Relaxed structures from a DFT study of the La vacancy on Si-terminated ThSi2-type LaSi2(112)

They can include metastable forms and reference structures, such as a clean host or a free molecule. Learned potentials proposed many of the starting structures, and made any amorphous part.

A slab (La31Si64), relaxed in r2SCAN with the first 48 atoms held:
95
Lattice="12.3783 -7.5146 0 12.3783 7.5146 0 0 0 24" pbc="T T F"
Si 9.284 -4.755 6.5
Si 15.473 -4.755 6.5
Si 7.736 -0.998 6.5
Si 13.926 -0.998 6.5
Si 20.115 -0.998 6.5
Si 9.284 2.759 6.5
Si 15.473 2.759 6.5
Si 13.926 6.516 6.5
La 6.189 -3.692 6.981
La 12.378 -3.692 6.981
La 18.567 -3.691 6.981
La 4.642 0.066 6.981
La 10.831 0.066 6.981
La 17.02 0.066 6.981
La 23.209 0.066 6.981
La 12.378 3.823 6.981
Si 13.926 -6.385 7.462
Si 9.284 -2.628 7.462
Si 15.473 -2.628 7.462
Si 7.736 1.13 7.462
Si 13.926 1.13 7.462
Si 20.115 1.13 7.462
Si 9.284 4.887 7.462
Si 15.473 4.887 7.462
Si 12.378 -6.03 9.32
Si 4.642 -2.272 9.32
Si 10.831 -2.272 9.32
Si 17.02 -2.272 9.32
Si 6.189 1.485 9.32
Si 12.378 1.485 9.32
Si 18.567 1.485 9.32
Si 10.831 5.242 9.32
La 9.284 -4.966 9.801
La 15.473 -4.966 9.801
La 7.736 -1.209 9.801
La 13.926 -1.209 9.801
La 20.115 -1.209 9.801
La 9.284 2.549 9.801
La 15.473 2.549 9.801
La 13.926 6.306 9.801
Si 12.378 -3.902 10.282
Si 4.642 -0.145 10.282
Si 10.831 -0.145 10.282
Si 17.02 -0.145 10.282
Si 23.209 -0.145 10.282
Si 6.189 3.613 10.282
Si 12.378 3.613 10.282
Si 18.567 3.613 10.282
Si 13.994 -3.599 12.202
Si 7.763 -3.548 12.185
Si 3.063 0.2 12.176
Si 9.271 0.191 12.185
Si 15.449 0.199 12.181
Si 21.627 0.205 12.156
Si 7.774 3.944 12.169
Si 13.941 3.974 12.176
La 12.362 -6.228 12.596
La 4.65 -2.454 12.633
La 10.861 -2.476 12.605
La 17.042 -2.49 12.607
La 6.196 1.273 12.588
La 12.392 1.281 12.604
La 18.548 1.277 12.595
La 10.842 5.041 12.583
Si 9.343 -5.175 13.104
Si 7.682 -1.415 13.149
Si 13.871 -1.447 13.123
Si 20.048 -1.428 13.113
Si 9.392 2.341 13.111
Si 15.55 2.344 13.141
Si 15.575 -5.226 13.206
Si 13.927 6.084 13.179
Si 12.345 6.536 14.935
Si 10.776 -4.798 15.028
Si 6.232 -1.055 15.064
Si 12.457 -1.064 15.091
Si 18.613 -1.07 15.075
Si 4.648 2.622 15.122
Si 10.833 2.73 15.06
Si 17.025 2.718 15.083
La 21.632 0.065 15.343
La 13.966 -3.778 15.41
La 7.747 -3.706 15.371
La 15.488 0.044 15.366
La 9.323 0.072 15.377
La 7.795 3.816 15.359
La 14 3.897 15.404
Si 6.388 1.154 15.788
Si 12.315 -6.388 15.913
Si 16.983 -2.685 15.852
Si 4.615 -2.621 15.885
Si 10.813 -2.642 15.899
Si 12.453 1.138 15.885
Si 18.619 1.106 15.877
Si 10.875 4.905 15.891
